Relaxed structures from a DFT study of SiH(CH3)3 adsorbed on Ru(0001) precovered with 11.8 Si per nm²

They can include metastable forms and reference structures, such as a clean host or a free molecule. Learned potentials proposed many of the starting structures, and made any amorphous part.

A slab (C3H10Ru64Si13), relaxed in rev-vdW-DF2 with the first 32 atoms held:
90
Lattice="10.8425 0 0 -5.4212 9.3898 0 0 0 27.5" pbc="T T F"
Ru 0 1.565 6
Ru 2.711 1.565 6
Ru 5.421 1.565 6
Ru 8.132 1.565 6
Ru -1.355 3.912 6
Ru 1.355 3.912 6
Ru 4.066 3.912 6
Ru 6.777 3.912 6
Ru -2.711 6.26 6
Ru 0 6.26 6
Ru 2.711 6.26 6
Ru 5.421 6.26 6
Ru -4.066 8.607 6
Ru -1.355 8.607 6
Ru 1.355 8.607 6
Ru 4.066 8.607 6
Ru 1.355 0.783 8.138
Ru 4.066 0.783 8.138
Ru 6.777 0.783 8.138
Ru 9.487 0.783 8.138
Ru 0 3.13 8.138
Ru 2.711 3.13 8.138
Ru 5.421 3.13 8.138
Ru 8.132 3.13 8.138
Ru -1.355 5.477 8.138
Ru 1.355 5.477 8.138
Ru 4.066 5.477 8.138
Ru 6.777 5.477 8.138
Ru -2.711 7.825 8.138
Ru 0 7.825 8.138
Ru 2.711 7.825 8.138
Ru 5.421 7.825 8.138
Ru 0.006 1.582 10.212
Ru 2.715 1.562 10.219
Ru 8.129 1.577 10.229
Ru 1.343 3.898 10.212
Ru 6.769 3.908 10.22
Ru -2.71 6.269 10.22
Ru -0.012 6.257 10.229
Ru 2.748 6.251 10.241
Ru 4.092 8.58 10.241
Ru 5.438 1.559 10.253
Ru -1.337 3.902 10.273
Ru 4.086 3.937 10.256
Ru 5.379 6.284 10.276
Ru -4.077 8.577 10.256
Ru -1.342 8.596 10.253
Ru 1.367 8.6 10.301
Ru 1.371 0.816 12.294
Ru 4.065 0.783 12.34
Ru 9.49 0.83 12.279
Ru 2.689 3.099 12.294
Ru 1.315 5.45 12.278
Ru 6.783 5.474 12.311
Ru 5.423 3.114 12.382
Ru 8.12 3.141 12.379
Ru -1.371 5.482 12.379
Ru -2.696 7.832 12.382
Ru 2.735 7.811 12.421
Ru 6.803 0.793 12.458
Ru 0.004 7.796 12.458
Ru 0.024 3.116 12.704
Ru 4.038 5.428 12.817
Ru 5.45 7.873 12.817
Si 5.387 1.513 14.318
Si 1.652 2.176 14.328
Si 9.256 2.211 14.34
Si 3.913 3.523 14.347
Si 8.032 4.752 14.295
Si 0.003 4.963 14.34
Si 2.248 6.213 14.338
Si -1.328 8.663 14.318
Si -3.806 8.933 14.348
Si 3.876 9.031 14.339
Si 5.789 6.047 14.407
Si 1.423 8.569 14.424
H 3.956 7.107 15.988
Si 4.009 7.053 17.513
H 3.07 4.745 17.639
H 4.85 4.705 17.604
H 6.48 7.375 17.646
H 5.633 8.94 17.686
H 1.57 7.493 17.792
H 2.495 9.013 17.813
C 3.979 5.244 18.008
C 5.598 7.899 18.043
C 2.498 7.965 18.149
H 3.997 5.143 19.105
H 5.679 7.916 19.142
H 2.48 7.96 19.251

A slab (C3H10Ru64Si13), relaxed in rev-vdW-DF2 with the first 32 atoms held:
90
Lattice="10.8425 0 0 -5.4212 9.3898 0 0 0 27.5" pbc="T T F"
Ru 0 1.565 6
Ru 2.711 1.565 6
Ru 5.421 1.565 6
Ru 8.132 1.565 6
Ru -1.355 3.912 6
Ru 1.355 3.912 6
Ru 4.066 3.912 6
Ru 6.777 3.912 6
Ru -2.711 6.26 6
Ru 0 6.26 6
Ru 2.711 6.26 6
Ru 5.421 6.26 6
Ru -4.066 8.607 6
Ru -1.355 8.607 6
Ru 1.355 8.607 6
Ru 4.066 8.607 6
Ru 1.355 0.783 8.138
Ru 4.066 0.783 8.138
Ru 6.777 0.783 8.138
Ru 9.487 0.783 8.138
Ru 0 3.13 8.138
Ru 2.711 3.13 8.138
Ru 5.421 3.13 8.138
Ru 8.132 3.13 8.138
Ru -1.355 5.477 8.138
Ru 1.355 5.477 8.138
Ru 4.066 5.477 8.138
Ru 6.777 5.477 8.138
Ru -2.711 7.825 8.138
Ru 0 7.825 8.138
Ru 2.711 7.825 8.138
Ru 5.421 7.825 8.138
Ru 0.004 1.569 10.212
Ru 2.72 1.578 10.234
Ru 5.436 1.556 10.246
Ru 8.122 1.567 10.223
Ru -1.352 3.903 10.239
Ru 1.366 3.904 10.22
Ru 6.777 3.905 10.231
Ru -2.709 6.278 10.211
Ru 0 6.271 10.227
Ru 2.722 6.258 10.238
Ru 4.1 8.576 10.248
Ru 4.067 3.918 10.276
Ru 5.398 6.283 10.265
Ru -4.085 8.574 10.252
Ru -1.337 8.587 10.266
Ru 1.349 8.595 10.3
Ru 1.361 0.804 12.302
Ru 4.051 0.782 12.329
Ru 9.482 0.807 12.282
Ru 1.319 5.446 12.319
Ru -1.398 5.465 12.324
Ru 6.809 5.463 12.324
Ru 6.79 0.794 12.436
Ru 0.01 3.093 12.374
Ru 2.677 3.113 12.445
Ru 5.432 3.129 12.39
Ru 8.155 3.134 12.406
Ru -2.71 7.831 12.387
Ru 2.728 7.818 12.433
Ru 4.048 5.462 12.509
Ru -0.02 7.794 12.613
Ru 5.439 7.82 12.879
Si 5.365 1.558 14.283
Si 1.334 2.19 14.326
Si 9.499 2.248 14.299
Si -2.712 4.743 14.307
Si -0.127 5.899 14.31
Si 2.435 6.149 14.326
Si 4.083 3.815 14.405
Si 5.679 5.85 14.391
Si 1.479 8.651 14.43
Si -1.391 8.772 14.378
Si -3.845 8.957 14.359
Si 3.915 9.036 14.373
H 6.957 2.245 16.048
Si 6.974 2.236 17.566
H 8.992 0.78 17.745
H 4.71 1.198 17.77
H -1.392 2.499 17.752
H 5.504 4.241 17.763
H 7.22 4.707 17.785
H 0.56 9.344 17.75
C 5.722 0.955 18.13
C 8.708 1.775 18.121
C 6.498 3.957 18.142
H 5.687 0.901 19.229
H 8.769 1.755 19.221
H 6.471 4.006 19.242

A slab (C3H10Ru64Si13), relaxed in rev-vdW-DF2 with the first 32 atoms held:
90
Lattice="10.8425 0 0 -5.4212 9.3898 0 0 0 27.5" pbc="T T F"
Ru 0 1.565 6
Ru 2.711 1.565 6
Ru 5.421 1.565 6
Ru 8.132 1.565 6
Ru -1.355 3.912 6
Ru 1.355 3.912 6
Ru 4.066 3.912 6
Ru 6.777 3.912 6
Ru -2.711 6.26 6
Ru 0 6.26 6
Ru 2.711 6.26 6
Ru 5.421 6.26 6
Ru -4.066 8.607 6
Ru -1.355 8.607 6
Ru 1.355 8.607 6
Ru 4.066 8.607 6
Ru 1.355 0.783 8.138
Ru 4.066 0.783 8.138
Ru 6.777 0.783 8.138
Ru 9.487 0.783 8.138
Ru 0 3.13 8.138
Ru 2.711 3.13 8.138
Ru 5.421 3.13 8.138
Ru 8.132 3.13 8.138
Ru -1.355 5.477 8.138
Ru 1.355 5.477 8.138
Ru 4.066 5.477 8.138
Ru 6.777 5.477 8.138
Ru -2.711 7.825 8.138
Ru 0 7.825 8.138
Ru 2.711 7.825 8.138
Ru 5.421 7.825 8.138
Ru 0.005 1.571 10.212
Ru 2.722 1.578 10.233
Ru 5.435 1.556 10.245
Ru 8.121 1.57 10.223
Ru -1.353 3.904 10.241
Ru 1.366 3.902 10.221
Ru 6.778 3.9 10.23
Ru -2.704 6.277 10.21
Ru -0.004 6.272 10.231
Ru 2.723 6.258 10.242
Ru -4.083 8.577 10.25
Ru 4.097 8.575 10.245
Ru 4.068 3.92 10.28
Ru 5.394 6.282 10.26
Ru -1.339 8.59 10.261
Ru 1.352 8.596 10.303
Ru 1.363 0.807 12.301
Ru 4.057 0.785 12.337
Ru 9.485 0.807 12.278
Ru 1.315 5.446 12.315
Ru -1.398 5.464 12.335
Ru 6.809 5.464 12.306
Ru 6.791 0.798 12.429
Ru 0.009 3.092 12.377
Ru 2.677 3.113 12.44
Ru 5.434 3.126 12.392
Ru 8.155 3.132 12.414
Ru -2.707 7.831 12.379
Ru 2.731 7.819 12.444
Ru 4.048 5.465 12.53
Ru -0.016 7.798 12.604
Ru 5.448 7.824 12.828
Si 5.368 1.547 14.305
Si 1.337 2.194 14.326
Si 9.501 2.234 14.306
Si -2.743 4.75 14.305
Si -0.135 5.931 14.321
Si 2.411 6.154 14.312
Si 4.076 3.819 14.398
Si 5.695 5.883 14.37
Si 1.482 8.663 14.429
Si -1.411 8.751 14.368
Si -3.869 8.944 14.353
Si 3.948 9.017 14.362
H 4.029 7.076 15.953
H 6.613 6.878 17.546
Si 4.126 7.089 17.485
H -4.72 8.59 17.515
H 4.443 4.621 17.674
H 2.719 5.051 17.767
H 1.852 8.079 17.753
H 3.099 9.347 17.764
C 5.875 7.6 17.93
C 3.73 5.355 18.078
C 2.864 8.329 18.108
H 5.991 7.655 19.024
H 3.776 5.308 19.177
H 2.846 8.334 19.209

A slab (C3H10Ru64Si13), relaxed in rev-vdW-DF2 with the first 32 atoms held:
90
Lattice="10.8425 0 0 -5.4212 9.3898 0 0 0 27.5" pbc="T T F"
Ru 0 1.565 6
Ru 2.711 1.565 6
Ru 5.421 1.565 6
Ru 8.132 1.565 6
Ru -1.355 3.912 6
Ru 1.355 3.912 6
Ru 4.066 3.912 6
Ru 6.777 3.912 6
Ru -2.711 6.26 6
Ru 0 6.26 6
Ru 2.711 6.26 6
Ru 5.421 6.26 6
Ru -4.066 8.607 6
Ru -1.355 8.607 6
Ru 1.355 8.607 6
Ru 4.066 8.607 6
Ru 1.355 0.783 8.138
Ru 4.066 0.783 8.138
Ru 6.777 0.783 8.138
Ru 9.487 0.783 8.138
Ru 0 3.13 8.138
Ru 2.711 3.13 8.138
Ru 5.421 3.13 8.138
Ru 8.132 3.13 8.138
Ru -1.355 5.477 8.138
Ru 1.355 5.477 8.138
Ru 4.066 5.477 8.138
Ru 6.777 5.477 8.138
Ru -2.711 7.825 8.138
Ru 0 7.825 8.138
Ru 2.711 7.825 8.138
Ru 5.421 7.825 8.138
Ru 0.004 1.569 10.212
Ru 2.72 1.578 10.234
Ru 5.436 1.557 10.247
Ru 8.122 1.567 10.224
Ru -1.352 3.904 10.239
Ru 1.366 3.904 10.22
Ru 6.777 3.905 10.231
Ru -2.708 6.278 10.211
Ru 0 6.272 10.227
Ru 2.721 6.258 10.238
Ru 4.1 8.576 10.247
Ru 4.067 3.917 10.276
Ru 5.398 6.283 10.263
Ru -4.085 8.574 10.252
Ru -1.337 8.588 10.266
Ru 1.349 8.596 10.3
Ru 1.361 0.804 12.302
Ru 4.051 0.783 12.331
Ru 9.483 0.807 12.282
Ru 1.319 5.447 12.319
Ru -1.398 5.465 12.325
Ru 6.809 5.464 12.321
Ru 6.789 0.795 12.437
Ru 0.01 3.093 12.373
Ru 2.676 3.114 12.444
Ru 5.432 3.13 12.392
Ru 8.155 3.135 12.409
Ru -2.71 7.832 12.387
Ru 2.729 7.818 12.433
Ru 4.048 5.464 12.506
Ru -0.02 7.794 12.614
Ru 5.438 7.82 12.879
Si 5.364 1.56 14.288
Si 1.333 2.19 14.326
Si 9.501 2.244 14.297
Si -2.716 4.747 14.307
Si -0.127 5.898 14.31
Si 2.434 6.149 14.327
Si 4.079 3.82 14.402
Si 5.678 5.849 14.389
Si 1.481 8.651 14.428
Si -1.391 8.771 14.378
Si -3.846 8.957 14.358
Si 3.917 9.037 14.375
H 6.961 2.335 16.045
Si 7.01 2.373 17.561
H 9.433 1.793 17.735
H -1.638 3.556 17.668
H 6.305 4.76 17.732
H 5.312 0.561 17.824
H 4.894 3.681 17.779
H 1.537 9.281 17.819
C 8.797 2.621 18.082
C 5.932 3.802 18.125
C 6.341 0.73 18.177
H 8.876 2.673 19.18
H 5.917 3.868 19.225
H 6.331 0.699 19.277
